Relaxed point defects in Na8Sn4O11 (P1)

Each is one defect in a periodic cell, named by the atoms that it adds and removes. Nearby atoms may have rearranged, and its site needn't be the most stable one. Unless it was free, the lattice is the bulk crystal's, which may come from another functional.

One interstitial Na atom (Na33O44Sn16, charge +1), loosely relaxed in r2SCAN:
93
Lattice="-5.4642 2.8368 -9.2313 1.8671 -11.4081 -0.0091 -10.0817 -5.7025 -0.0085" pbc="T T T"
Na -10.078 -2.879 -9.147
O -11.767 -12.712 -8.963
O -12.702 -7.027 -8.966
O -7.187 -7.028 -8.962
O -8.13 -1.302 -8.977
Sn -5.446 -5.975 -8.461
Sn -6.391 -0.231 -8.467
Sn -10.026 -11.653 -8.443
Sn -10.958 -5.968 -8.448
O -8.263 -10.49 -8.272
O -9.204 -4.796 -8.254
O -3.698 -4.784 -8.269
O -4.633 0.919 -8.264
Na -11.922 -9.027 -7.679
Na -6.406 -9.041 -7.671
Na -7.421 -3.299 -7.707
Na -12.862 -3.348 -7.648
O -10.205 -7.534 -7.28
O -4.692 -7.537 -7.285
O -11.142 -1.829 -7.269
O -5.665 -1.787 -7.308
Na -12.726 -12.192 -6.98
Na -13.667 -6.467 -6.958
Na -8.156 -6.458 -6.95
Na -9.097 -0.744 -6.954
O -10.747 -10.998 -6.603
O -5.249 -10.996 -6.595
O -11.719 -5.306 -6.605
O -6.179 -5.311 -6.603
Na -4.719 -3.587 -6.607
Na -9.024 -9.348 -6.357
Na -3.593 -9.386 -6.319
Na -10.04 -3.709 -6.289
O -11.705 -13.747 -5.557
O -8.08 -2.344 -5.568
O -12.61 -8.112 -5.511
O -7.114 -8.032 -5.549
Sn -6.327 -1.166 -5.354
Sn -9.92 -12.589 -5.342
Sn -5.359 -6.872 -5.343
Sn -10.839 -6.82 -5.333
Na -11.329 -9.919 -4.749
Na -6.229 -9.938 -4.603
Na -3.572 -4.354 -4.585
Na -12.676 -4.23 -4.605
Na -7.181 -4.241 -4.613
O -5.323 -2.925 -4.397
O -8.997 -14.306 -4.311
O -9.817 -8.563 -4.307
O -4.408 -8.59 -4.314
Sn -7.313 -13.138 -3.848
Sn -2.724 -7.459 -3.828
Sn -8.192 -7.424 -3.811
Sn -3.705 -1.618 -3.847
O -5.581 -11.918 -3.651
O -6.518 -6.19 -3.605
O -1.059 -6.167 -3.645
O -1.956 -0.484 -3.615
Na -3.728 -10.488 -2.95
Na -10.167 -4.783 -2.961
Na -9.164 -10.503 -2.935
O -3.008 -3.273 -2.672
O -7.463 -8.976 -2.624
O -1.983 -8.977 -2.629
Na -4.822 -4.977 -2.617
O -8.425 -3.267 -2.645
Na -5.472 -7.906 -2.294
Na 0.024 -7.869 -2.302
Na -6.416 -2.179 -2.313
Na -0.921 -2.171 -2.329
O -8.046 -12.451 -1.969
O -8.981 -6.754 -1.957
O -2.567 -12.443 -1.95
O -3.478 -6.76 -1.949
Na -6.317 -10.947 -1.565
Na -0.826 -10.932 -1.566
Na -1.765 -5.22 -1.58
Na -7.344 -5.221 -1.538
O -4.464 -9.487 -0.929
O 1.047 -9.479 -0.937
O -5.423 -3.777 -0.893
O 0.103 -3.766 -0.945
Sn -7.29 -14.018 -0.778
Sn -8.222 -8.318 -0.763
Sn -2.722 -8.325 -0.752
Sn -3.67 -2.609 -0.774
O -5.555 -12.966 -0.277
O -6.482 -7.26 -0.267
O -0.982 -7.265 -0.263
O -1.925 -1.553 -0.291
Na -9.144 -11.416 -0.106
Na -3.651 -11.422 -0.026
Na -0.011 -0.013 -0.02

One interstitial Sn atom (Na32O44Sn17, charge +2), loosely relaxed in r2SCAN:
93
Lattice="-5.4642 2.8368 -9.2313 1.8671 -11.4081 -0.0091 -10.0817 -5.7025 -0.0085" pbc="T T T"
Na -9.082 -8.593 -9.233
Na -10.039 -2.889 -9.174
O -8.109 -1.321 -8.958
O -11.756 -12.735 -8.949
O -12.682 -6.984 -8.906
O -7.177 -7.04 -8.913
Sn -5.44 -5.982 -8.475
Sn -9.996 -11.693 -8.444
O -13.803 -10.463 -8.374
Sn -10.934 -5.942 -8.404
Sn -6.38 -0.25 -8.435
O -8.26 -10.505 -8.254
O -9.174 -4.787 -8.249
O -4.64 0.938 -8.237
Na -6.424 -9.05 -7.655
Na -12.834 -3.301 -7.655
Na -13.723 -8.306 -7.562
Na -7.33 -3.331 -7.649
Na -11.577 -9.19 -7.535
O -10.158 -7.494 -7.24
O -4.728 -7.492 -7.223
O -11.126 -1.834 -7.249
O -5.627 -1.797 -7.24
Na -12.716 -12.171 -6.964
Na -8.141 -6.445 -6.915
Na -9.084 -0.758 -6.945
Na -3.599 -0.362 -6.731
O -10.727 -11.024 -6.58
O -11.637 -5.222 -6.568
O -6.205 -5.186 -6.602
O -5.218 -11.016 -6.55
Na -9.034 -9.392 -6.269
Na -3.61 -9.349 -6.339
Na -10.005 -3.655 -6.301
Sn -4.473 -4.385 -5.667
O -12.583 -7.873 -5.572
O -11.734 -13.751 -5.536
O -7.155 -8.1 -5.523
O -8.071 -2.357 -5.543
Sn -9.914 -12.558 -5.327
Sn -10.812 -6.777 -5.296
Sn -6.328 -1.199 -5.326
Sn -5.416 -7.033 -5.23
Na -10.757 -15.613 -4.57
Na -6.255 -9.997 -4.555
Na -11.721 -9.884 -4.59
Na -7.399 -4.299 -4.483
O -8.987 -14.298 -4.308
O -9.926 -8.607 -4.288
O -4.381 -8.632 -4.278
O -5.409 -3.123 -4.301
Sn -7.317 -13.136 -3.84
Sn -8.285 -7.469 -3.773
Sn -2.665 -7.538 -3.769
Sn -3.66 -1.67 -3.826
O -5.567 -11.948 -3.62
O -6.587 -6.261 -3.586
O -1.065 -6.216 -3.616
O -1.957 -0.461 -3.567
Na -9.218 -10.478 -3.002
Na -3.728 -10.558 -2.898
Na -10.18 -4.809 -2.915
Na -4.683 -4.91 -2.748
O -2.959 -3.265 -2.662
O -1.969 -9.058 -2.589
O -7.496 -9.001 -2.6
O -8.437 -3.289 -2.637
Na 0.041 -7.95 -2.317
Na -6.414 -2.214 -2.287
Na -0.924 -2.174 -2.279
Na -5.488 -7.919 -2.244
O -8.041 -12.477 -1.981
O -2.566 -12.48 -1.95
O -3.474 -6.809 -1.975
O -9.003 -6.774 -1.915
Na -1.833 -5.203 -1.608
Na -6.335 -10.955 -1.513
Na -0.833 -10.969 -1.539
Na -7.287 -5.274 -1.518
O -4.469 -9.506 -0.898
O 1.047 -9.519 -0.926
O -5.392 -3.811 -0.903
O 0.111 -3.792 -0.902
Sn -7.273 -14.05 -0.784
Sn -2.736 -8.36 -0.724
Sn -8.227 -8.324 -0.728
Sn -3.66 -2.623 -0.75
Na 0.703 -5.887 -0.388
O -5.538 -12.995 -0.265
O -1.004 -7.309 -0.29
O -6.482 -7.264 -0.246
O -1.923 -1.567 -0.245
Na -10.087 -5.73 -0.028

One interstitial Sn atom (Na32O44Sn17, charge +4), loosely relaxed in r2SCAN:
93
Lattice="-5.4642 2.8368 -9.2313 1.8671 -11.4081 -0.0091 -10.0817 -5.7025 -0.0085" pbc="T T T"
Na -14.608 -8.518 -9.23
Na -9.085 -8.547 -9.215
O -12.662 -6.973 -8.968
O -7.166 -6.994 -8.961
O -8.123 -1.313 -8.959
O -11.899 -12.504 -8.554
Sn -5.473 -5.919 -8.476
Sn -9.955 -11.589 -8.429
Sn -10.926 -5.924 -8.449
Sn -6.378 -0.263 -8.434
O -9.179 -4.748 -8.271
O -8.249 -10.457 -8.248
O -3.659 -4.746 -8.177
O -4.623 0.898 -8.25
Na -6.414 -9.09 -7.658
Na -11.917 -8.867 -7.716
Na -2.822 -8.486 -7.735
Na -7.355 -3.294 -7.667
Na -12.475 -3.433 -7.498
O -10.194 -7.482 -7.259
O -5.645 -1.815 -7.255
O -4.644 -7.441 -7.247
O -11.116 -1.716 -7.215
Na -13.663 -6.443 -6.962
Na -8.204 -6.425 -6.963
Na -9.045 -0.731 -6.947
O -5.25 -10.992 -6.575
O -10.831 -10.881 -6.609
Sn -2.672 -5.979 -6.612
O -6.157 -5.298 -6.584
O -11.618 -5.28 -6.537
Na -9.103 -9.325 -6.303
Na -9.921 -3.656 -6.263
Na -4.579 -3.577 -6.273
Na -3.587 -9.722 -5.846
O -11.762 -13.636 -5.667
O -7.207 -8.101 -5.617
O -12.69 -8.02 -5.56
O -8.083 -2.326 -5.495
Sn -5.591 -6.919 -5.441
Sn -9.726 -12.419 -5.272
Sn -10.93 -6.904 -5.342
Sn -6.305 -1.162 -5.315
Na -12.587 -4.206 -4.601
Na -7.158 -4.212 -4.574
Na -6.357 -9.926 -4.543
Na -11.778 -9.828 -4.446
O -4.366 -8.201 -4.404
O -8.948 -14.216 -4.293
O -9.978 -8.54 -4.324
O -5.377 -2.84 -4.282
Sn -8.319 -7.317 -3.853
Sn -7.224 -13.161 -3.763
Sn -2.57 -7.462 -3.771
Sn -3.683 -1.682 -3.82
O -6.381 -6.161 -3.718
O -5.611 -11.869 -3.607
O -1.001 -6.183 -3.643
O -1.908 -0.483 -3.615
Na -10.125 -4.735 -3.044
Na -9.196 -10.41 -2.94
Na -4.664 -4.73 -2.944
Na -3.706 -10.6 -2.813
O -1.955 -9.028 -2.652
O -7.496 -8.864 -2.684
O -2.949 -3.248 -2.633
O -8.393 -3.291 -2.532
Na -4.522 -13.559 -2.276
Na -10.005 -13.542 -2.285
Na -5.469 -7.786 -2.305
Na -0.915 -2.214 -2.315
O -3.402 -6.74 -2.02
O -8.022 -12.428 -1.946
O -2.542 -12.446 -1.934
O -8.953 -6.69 -1.925
Na -6.331 -10.874 -1.566
Na -0.911 -10.889 -1.629
Na -7.228 -5.22 -1.542
Na -1.725 -5.202 -1.541
O -8.997 -15.127 -0.893
O -9.954 -9.452 -0.935
O -4.445 -9.444 -0.943
O -5.446 -3.775 -0.891
Sn -8.205 -8.287 -0.774
Sn -3.655 -2.614 -0.755
Sn -7.28 -13.955 -0.742
Sn -2.722 -8.295 -0.746
Na -0.334 -0.161 -0.526
O -5.545 -12.951 -0.253
O -0.964 -7.239 -0.277
O -1.933 -1.58 -0.257
O -6.469 -7.215 -0.243
Na -4.511 -5.672 -0.029

One interstitial Sn atom (Na32O44Sn17, charge -2), loosely relaxed in r2SCAN:
93
Lattice="-5.4642 2.8368 -9.2313 1.8671 -11.4081 -0.0091 -10.0817 -5.7025 -0.0085" pbc="T T T"
Na -3.663 -8.575 -9.227
Na -4.578 -2.919 -9.071
O -12.728 -6.981 -9.036
O -7.229 -7.041 -8.982
O -11.742 -12.727 -8.907
O -8.116 -1.315 -8.949
Sn -5.469 -5.964 -8.461
Sn -10.975 -5.937 -8.518
Sn -9.994 -11.64 -8.399
Sn -6.39 -0.245 -8.411
O -8.218 -10.489 -8.292
O -9.219 -4.794 -8.296
O -4.654 0.949 -8.255
O -3.696 -4.848 -8.152
Na -12.911 -3.413 -7.833
Na -6.377 -9.061 -7.651
Na -11.936 -9.03 -7.667
Na -7.343 -3.323 -7.693
O -10.245 -7.472 -7.378
O -11.109 -1.97 -7.429
O -4.741 -7.545 -7.342
O -5.6 -1.816 -7.263
Na -13.682 -6.419 -6.973
Na -8.189 -6.383 -6.995
Na -12.719 -12.221 -6.868
Na -9.118 -0.792 -6.896
O -10.763 -10.739 -6.698
Na -8.933 -8.997 -6.713
O -11.715 -5.307 -6.668
O -6.326 -5.203 -6.732
O -5.256 -11.029 -6.574
Na -3.711 -9.379 -6.305
Na -9.866 -3.844 -6.313
Na -4.57 -3.738 -6.267
O -11.816 -14.295 -5.863
O -12.681 -8.029 -5.605
O -7.145 -7.932 -5.588
O -7.985 -2.389 -5.613
Sn -10.084 -13.367 -5.482
Sn -10.913 -6.84 -5.386
Sn -5.398 -6.719 -5.353
Sn -6.298 -1.212 -5.315
Sn -9.32 -10.887 -4.901
Na -6.274 -9.909 -4.588
Na -7.208 -4.22 -4.58
O -9.971 -8.566 -4.489
Na -1.908 -4.234 -4.507
Na -2.832 1.21 -4.524
O -9.093 -14.775 -4.416
O -4.45 -8.587 -4.268
O -5.372 -2.939 -4.287
Sn -8.306 -7.362 -3.884
Sn -2.76 -7.411 -3.857
Sn -3.723 -1.7 -3.862
Sn -7.29 -13.096 -3.795
O -5.402 -11.905 -3.599
O -1.934 -0.598 -3.598
O -6.677 -6.138 -3.549
O -10.524 -11.181 -3.339
Na -3.717 -10.437 -3.014
Na -10.174 -4.824 -2.936
Na -4.697 -4.833 -2.941
O -7.547 -8.87 -2.653
O -2.984 -3.275 -2.654
O -1.971 -8.997 -2.614
O -8.435 -3.277 -2.58
Na -10.012 -13.468 -2.358
Na -5.513 -7.842 -2.355
Na -0.919 -2.297 -2.349
Na -6.41 -2.202 -2.288
Na -8.813 -10.601 -2.235
O -2.537 -12.457 -1.946
O -3.528 -6.753 -1.87
O -9.091 -6.732 -1.947
O -7.991 -12.459 -1.645
Na -0.81 -10.939 -1.583
Na -7.317 -5.191 -1.561
Na -1.747 -5.233 -1.575
Na -6.192 -11.038 -1.511
O -4.492 -9.486 -0.981
O 1.03 -9.486 -0.929
O -5.405 -3.775 -0.915
Sn -2.729 -8.318 -0.786
Sn -8.274 -8.241 -0.771
O 0.096 -3.754 -0.833
Sn -3.656 -2.629 -0.774
Sn -7.285 -14.05 -0.682
O -5.499 -12.989 -0.274
O -0.978 -7.268 -0.313
O -6.501 -7.244 -0.34
O -1.919 -1.573 -0.271
Na -3.624 -11.434 -0.162
Na -4.579 -5.723 -0.039

One interstitial Sn atom (Na32O44Sn17, charge -4), loosely relaxed in r2SCAN:
93
Lattice="-5.4642 2.8368 -9.2313 1.8671 -11.4081 -0.0091 -10.0817 -5.7025 -0.0085" pbc="T T T"
Na -9.16 -8.577 -9.218
O -8.154 -1.279 -9.051
O -11.728 -12.73 -9.041
O -12.712 -7.002 -8.957
O -7.191 -7.037 -9.008
Sn -9.993 -11.671 -8.453
Sn -10.947 -5.979 -8.454
Sn -5.441 -5.956 -8.478
Sn -6.419 -0.204 -8.49
O -13.798 -10.47 -8.369
O -14.694 -4.767 -8.273
O -8.271 -10.485 -8.238
O -9.208 -4.809 -8.244
Na -6.474 -9.029 -7.761
Na -7.405 -3.303 -7.746
Na -12.788 -3.406 -7.629
Na -11.95 -9.199 -7.453
O -5.669 -1.804 -7.49
O -4.758 -7.615 -7.439
O -10.166 -7.551 -7.348
O -11.09 -1.873 -7.336
Na -12.663 -12.451 -7.108
Na -8.189 -6.485 -6.998
Na -9.111 -0.754 -6.998
Na -13.673 -6.458 -6.917
O -5.465 -10.841 -6.835
O -6.361 -5.267 -6.76
O -10.653 -11.062 -6.605
O -11.663 -5.264 -6.635
Na -4.844 -3.494 -6.475
Na -3.662 -9.465 -6.302
Na -9.092 -9.385 -6.311
Na -10.002 -3.672 -6.313
O -11.548 -13.893 -5.596
O -7.194 -8.085 -5.6
O -12.401 -7.952 -5.566
O -8.105 -2.297 -5.599
Sn -5.479 -6.955 -5.427
Sn -9.901 -12.613 -5.325
Sn -10.755 -6.754 -5.325
Sn -6.334 -1.007 -5.337
Sn -3.515 -5.276 -5.026
Na -7.147 -4.188 -4.69
Na -6.259 -9.947 -4.649
Na -12.612 -4.299 -4.553
O -8.928 -14.352 -4.3
Na -11.508 -9.705 -4.302
O -9.752 -8.621 -4.261
O -4.449 -8.65 -4.31
O -5.478 -2.732 -4.32
Sn -7.316 -13.07 -3.881
Sn -3.616 -1.5 -3.888
Sn -2.674 -7.458 -3.835
Sn -8.226 -7.395 -3.805
O -10.803 -11.926 -3.564
O -6.635 -6.159 -3.611
O -11.638 -6.087 -3.552
O -5.697 -11.832 -3.529
Na -3.701 -10.518 -2.984
Na -9.092 -10.512 -2.943
Na -10.025 -4.731 -2.94
Na -4.854 -4.477 -2.855
O -1.958 -9.003 -2.646
O -7.438 -8.938 -2.608
O -8.385 -3.207 -2.647
O -2.92 -3.082 -2.615
Na -10.013 -13.609 -2.316
Na -4.553 -13.461 -2.316
Na -10.95 -7.792 -2.303
Na -5.434 -7.829 -2.341
O -8.051 -12.43 -1.952
O -8.96 -6.725 -1.901
O -2.636 -12.344 -1.754
O -3.458 -6.806 -1.824
Na -0.791 -10.937 -1.621
Na -7.259 -5.227 -1.568
Na -1.791 -5.242 -1.637
Na -6.315 -10.921 -1.526
O -9.014 -15.187 -0.982
O -9.971 -9.426 -1.004
O -4.483 -9.493 -0.943
O -5.421 -3.737 -0.916
Sn -7.282 -13.992 -0.8
Sn -8.218 -8.301 -0.758
Sn -2.715 -8.343 -0.759
Sn -3.664 -2.509 -0.774
O -6.464 -7.262 -0.278
O -0.965 -7.28 -0.323
O -1.883 -1.496 -0.344
O -5.566 -12.954 -0.224
Na -9.173 -11.39 -0.094
Na -0.043 -0.025 -0.055
Na -4.563 -5.715 -0.042

One interstitial Sn atom (Na32O44Sn17, charge +1, atomic moments summing to 0.8 μB), loosely relaxed in r2SCAN:
93
Lattice="-5.4642 2.8368 -9.2313 1.8671 -11.4081 -0.0091 -10.0817 -5.7025 -0.0085" pbc="T T T"
Na -10.033 -2.897 -9.181
O -11.747 -12.732 -8.95
O -8.104 -1.308 -8.958
O -12.699 -7 -8.878
O -7.183 -7.029 -8.945
Sn -5.448 -5.959 -8.486
Sn -9.985 -11.698 -8.439
O -13.781 -10.466 -8.38
Sn -10.932 -5.958 -8.403
Sn -6.381 -0.235 -8.424
O -8.252 -10.501 -8.256
O -9.184 -4.802 -8.239
O -4.642 0.947 -8.225
Na -6.429 -9.037 -7.66
Na -7.343 -3.304 -7.699
Na -12.824 -3.306 -7.649
Na -11.575 -9.214 -7.515
Na -3.647 -2.648 -7.488
O -11.092 -1.842 -7.262
O -10.156 -7.51 -7.241
O -4.744 -7.488 -7.244
O -5.616 -1.783 -7.249
Na -12.711 -12.181 -6.95
Na -8.137 -6.445 -6.933
Na -9.074 -0.752 -6.941
O -6.27 -5.089 -6.73
Na -3.592 -0.375 -6.742
O -10.689 -11.046 -6.563
O -11.638 -5.229 -6.572
O -5.208 -11.022 -6.537
Na -9.043 -9.397 -6.261
Na -3.607 -9.334 -6.306
Na -9.993 -3.668 -6.305
Sn -4.541 -4.475 -5.658
O -11.67 -13.783 -5.574
O -12.553 -7.881 -5.564
O -8.059 -2.368 -5.562
O -7.208 -8.114 -5.518
Sn -9.911 -12.618 -5.329
Sn -10.805 -6.769 -5.29
Sn -6.32 -1.236 -5.328
Sn -5.458 -7.073 -5.203
Na -6.273 -10.019 -4.558
Na -11.73 -9.925 -4.578
Na -10.78 -15.607 -4.544
Na -7.416 -4.309 -4.492
O -8.977 -14.321 -4.316
O -9.933 -8.624 -4.27
O -4.461 -8.648 -4.282
O -5.435 -3.133 -4.309
Sn -7.324 -13.092 -3.867
Sn -2.685 -7.395 -3.803
Sn -3.66 -1.672 -3.845
Sn -8.304 -7.491 -3.748
O -5.513 -11.958 -3.624
O -10.948 -11.918 -3.602
O -1.959 -0.46 -3.558
O -6.655 -6.276 -3.534
Na -9.206 -10.489 -2.994
Na -3.723 -10.512 -2.942
Na -10.181 -4.794 -2.922
Na -4.671 -4.924 -2.747
O -8.441 -3.269 -2.652
O -2.962 -3.26 -2.662
O -7.503 -9.016 -2.573
O -2.006 -8.98 -2.632
Na -10.036 -13.645 -2.338
Na -6.408 -2.218 -2.291
Na -0.936 -2.176 -2.277
Na -5.484 -7.921 -2.24
O -8.018 -12.465 -1.97
O -2.558 -12.477 -1.951
O -9.027 -6.786 -1.894
O -3.5 -6.763 -1.871
Na -0.837 -10.943 -1.551
Na -1.805 -5.213 -1.602
Na -6.318 -10.958 -1.505
Na -7.295 -5.281 -1.512
O -4.477 -9.512 -0.9
O 1.049 -9.513 -0.936
O -5.387 -3.809 -0.904
O 0.103 -3.784 -0.891
Sn -7.268 -14.045 -0.792
Sn -3.656 -2.617 -0.753
Sn -8.233 -8.331 -0.709
Sn -2.741 -8.336 -0.747
Na 0.73 -5.871 -0.377
O -5.524 -12.999 -0.256
O -0.99 -7.293 -0.332
O -6.491 -7.278 -0.237
O -1.922 -1.557 -0.243
Na -3.614 -11.426 -0.014
Na -0.018 -0.018 -0.006

One interstitial Sn atom (Na32O44Sn17, charge +3, atomic moments summing to 0.7 μB), loosely relaxed in r2SCAN:
93
Lattice="-5.4642 2.8368 -9.2313 1.8671 -11.4081 -0.0091 -10.0817 -5.7025 -0.0085" pbc="T T T"
Na -9.077 -8.542 -9.222
O -12.671 -6.981 -8.959
O -7.167 -6.994 -8.961
O -8.128 -1.309 -8.967
O -11.878 -12.508 -8.614
Sn -9.945 -11.583 -8.451
Sn -5.468 -5.925 -8.463
Sn -10.929 -5.932 -8.438
Sn -6.389 -0.265 -8.436
O -8.229 -10.45 -8.27
O -13.76 -10.415 -8.268
O -9.182 -4.755 -8.26
O -4.634 0.911 -8.246
Na -11.902 -8.856 -7.717
Na -2.768 -8.464 -7.678
Na -7.355 -3.306 -7.663
Na -6.386 -9.065 -7.642
Na -12.457 -3.434 -7.506
O -10.18 -7.481 -7.257
O -5.644 -1.817 -7.262
O -4.627 -7.451 -7.248
O -11.105 -1.725 -7.242
Na -13.659 -6.451 -6.957
Na -8.17 -6.423 -6.952
Na -9.059 -0.733 -6.949
Sn -2.635 -5.909 -6.655
O -5.266 -11.007 -6.588
O -10.731 -10.884 -6.62
O -11.641 -5.276 -6.551
O -6.135 -5.309 -6.569
Na -9.073 -9.312 -6.305
Na -9.921 -3.67 -6.267
Na -4.565 -3.586 -6.285
Na -3.59 -9.756 -5.885
O -11.742 -13.627 -5.674
O -7.174 -8.056 -5.583
O -12.656 -8.002 -5.552
O -8.082 -2.341 -5.515
Sn -9.784 -12.467 -5.281
Sn -10.883 -6.862 -5.318
Sn -5.495 -6.907 -5.339
Sn -6.315 -1.171 -5.316
Na -10.756 -15.596 -4.586
Na -7.153 -4.221 -4.58
Na -6.32 -9.908 -4.54
Na -11.767 -9.824 -4.454
O -8.96 -14.252 -4.301
O -9.942 -8.563 -4.307
O -4.428 -8.454 -4.319
O -5.364 -2.845 -4.291
Sn -7.252 -13.149 -3.796
Sn -8.289 -7.356 -3.834
Sn -2.693 -7.418 -3.769
Sn -3.67 -1.677 -3.825
O -1.032 -6.19 -3.651
O -5.617 -11.875 -3.623
O -6.483 -6.175 -3.644
O -1.927 -0.467 -3.598
Na -10.131 -4.735 -3.031
Na -4.665 -4.745 -2.95
Na -3.733 -10.531 -2.86
Na -9.207 -10.44 -2.942
O -1.975 -8.975 -2.655
O -7.497 -8.904 -2.655
O -8.4 -3.275 -2.56
O -2.941 -3.244 -2.639
Na -4.529 -13.539 -2.298
Na -5.484 -7.816 -2.278
Na 0.042 -7.831 -2.29
Na -0.912 -2.2 -2.316
O -8.038 -12.419 -1.971
O -2.544 -12.431 -1.948
O -8.964 -6.703 -1.924
O -3.451 -6.723 -1.948
Na -6.335 -10.878 -1.572
Na -0.914 -10.862 -1.636
Na -7.241 -5.213 -1.534
Na -1.737 -5.21 -1.546
O -9.006 -15.127 -0.908
O -9.962 -9.45 -0.929
O -4.448 -9.45 -0.924
O -5.435 -3.761 -0.91
Sn -7.283 -13.946 -0.775
Sn -8.208 -8.295 -0.765
Sn -2.719 -8.289 -0.752
Sn -3.646 -2.601 -0.773
Na -0.315 -0.145 -0.47
O -5.544 -12.939 -0.266
O -0.968 -7.241 -0.264
O -1.926 -1.573 -0.261
O -6.477 -7.222 -0.238
Na -4.514 -5.672 -0.032
Na 0.918 -5.659 -0.006

One interstitial O atom (Na32O45Sn16, charge +2), loosely relaxed in r2SCAN:
93
Lattice="-5.4642 2.8368 -9.2313 1.8671 -11.4081 -0.0091 -10.0817 -5.7025 -0.0085" pbc="T T T"
Na -9.116 -8.564 -9.224
O -11.756 -12.698 -8.978
O -12.679 -7.006 -8.973
O -7.171 -7.001 -8.964
O -8.081 -1.304 -8.903
Sn -10.023 -11.656 -8.458
Sn -10.944 -5.948 -8.453
Sn -5.431 -5.929 -8.452
Sn -6.342 -0.224 -8.457
O -13.768 -10.472 -8.27
O -8.265 -10.488 -8.262
O -14.693 -4.774 -8.255
O -9.199 -4.788 -8.273
Na -11.924 -9.022 -7.676
Na -6.451 -8.991 -7.688
Na -7.353 -3.377 -7.684
Na -12.863 -3.336 -7.674
O -10.211 -7.523 -7.278
O -4.729 -7.496 -7.254
O -11.145 -1.828 -7.266
O -5.616 -1.784 -7.211
Na -13.634 -6.485 -6.99
Na -8.173 -6.436 -6.971
Na -9.151 -0.738 -6.953
Na -12.765 -12.096 -6.921
O -10.701 -11.031 -6.563
O -5.187 -10.991 -6.552
O -11.702 -5.301 -6.587
O -6.188 -5.281 -6.565
Na -3.6 -9.282 -6.357
Na -9.115 -9.374 -6.3
Na -10.046 -3.695 -6.309
Na -4.43 -3.792 -6.199
O -7.203 -8.055 -5.576
O -1.702 -8.072 -5.57
O -8.178 -2.441 -5.611
O -12.648 -8.007 -5.516
Sn -6.568 -1.264 -5.463
Sn -10.03 -12.656 -5.382
Sn -5.462 -6.862 -5.386
Sn -10.832 -6.837 -5.35
O -3.719 -5.818 -4.861
Na -11.809 -10.03 -4.656
Na -10.818 -15.617 -4.607
Na -6.232 -9.887 -4.583
Na -7.213 -4.215 -4.561
O -4.449 -8.421 -4.365
O -5.279 -2.469 -4.415
O -9.075 -14.255 -4.345
O -9.966 -8.573 -4.3
Sn -7.42 -13.017 -3.854
Sn -8.262 -7.429 -3.836
Sn -2.72 -7.378 -3.839
O -11.035 -11.941 -3.664
O -5.422 -11.863 -3.744
O -6.518 -6.188 -3.684
Sn -3.469 -1.836 -3.713
O -1.974 -0.455 -3.623
Na -9.242 -10.475 -2.967
Na -10.14 -4.74 -2.959
Na -3.732 -10.446 -2.911
Na -4.572 -4.893 -2.924
O -7.486 -8.956 -2.653
O -2.007 -8.976 -2.665
O -8.446 -3.16 -2.693
O -2.866 -3.36 -2.556
Na -4.535 -13.508 -2.315
Na -10.933 -7.868 -2.274
Na 0.024 -7.866 -2.287
Na -5.473 -7.834 -2.303
O -2.474 -12.482 -1.999
O -8.961 -6.733 -1.958
O -3.44 -6.748 -1.964
O -8.049 -12.406 -1.919
Na -6.328 -10.907 -1.573
Na -0.808 -10.902 -1.557
Na -7.254 -5.215 -1.566
Na -1.717 -5.251 -1.538
O -9.026 -15.168 -0.942
O -9.951 -9.473 -0.919
O -4.465 -9.478 -0.944
O -5.382 -3.77 -0.936
Sn -7.288 -13.99 -0.777
Sn -8.201 -8.306 -0.769
Sn -2.717 -8.318 -0.771
Sn -3.644 -2.632 -0.703
O -5.534 -12.952 -0.268
O -0.977 -7.256 -0.273
O -6.474 -7.249 -0.273
O -1.911 -1.553 -0.248
Na -8.193 -17.089 -0.028
Na -9.129 -11.412 -0.018
Na -4.577 -5.722 -0.012
